Relaxed surfaces of NiHgMn2O6 (R-3)

Miller indices refer to the conventional cell with roughly a = 5.0 Å, c = 29.2 Å. A slab's termination, or an adsorbate's site, needn't be the most stable one. Unless it was free, the lattice is the bulk crystal's, which may come from another functional.

A (0001) slab (4 Hg, 8 Mn, 4 Ni and 24 O atoms, net moment 16 μB), relaxed in r2SCAN+U:
40
Lattice="5.0246 0 0 -2.5123 4.3515 0 0 0 32.6272" pbc="T T F"
Hg 0 0 7.57
O 1.007 1.806 8.09
O -1.452 2.576 8.09
O 0.445 4.321 8.09
Mn 2.512 1.45 9.12
Mn 0 2.901 9.259
O 1.777 0.065 10.233
O 4.08 1.506 10.233
O 1.68 2.78 10.233
Ni 0 0 11.136
Ni 2.512 1.45 11.77
O 0.721 1.379 12.652
O -1.678 3.038 12.652
O 0.958 4.286 12.652
Mn 0 2.901 13.591
Mn 0 0 13.789
O -0.519 1.5 14.773
O 1.472 3.152 14.773
O -0.954 4.05 14.773
Hg 2.512 1.45 15.755
Hg 0 2.901 16.872
O 3.466 0.301 17.854
O 1.04 1.199 17.854
O 3.031 2.851 17.854
Mn 0 0 18.838
Mn 2.512 1.45 19.036
O 1.555 0.065 19.975
O 4.191 1.314 19.975
O 1.791 2.972 19.975
Ni 0 2.901 20.857
Ni 0 0 21.491
O 0.832 1.571 22.394
O -1.568 2.845 22.394
O 0.736 4.286 22.394
Mn 2.512 1.45 23.368
Mn 0 2.901 23.508
O 2.068 0.031 24.538
O 3.964 1.775 24.538
O 1.505 2.545 24.538
Hg 0 0 25.057
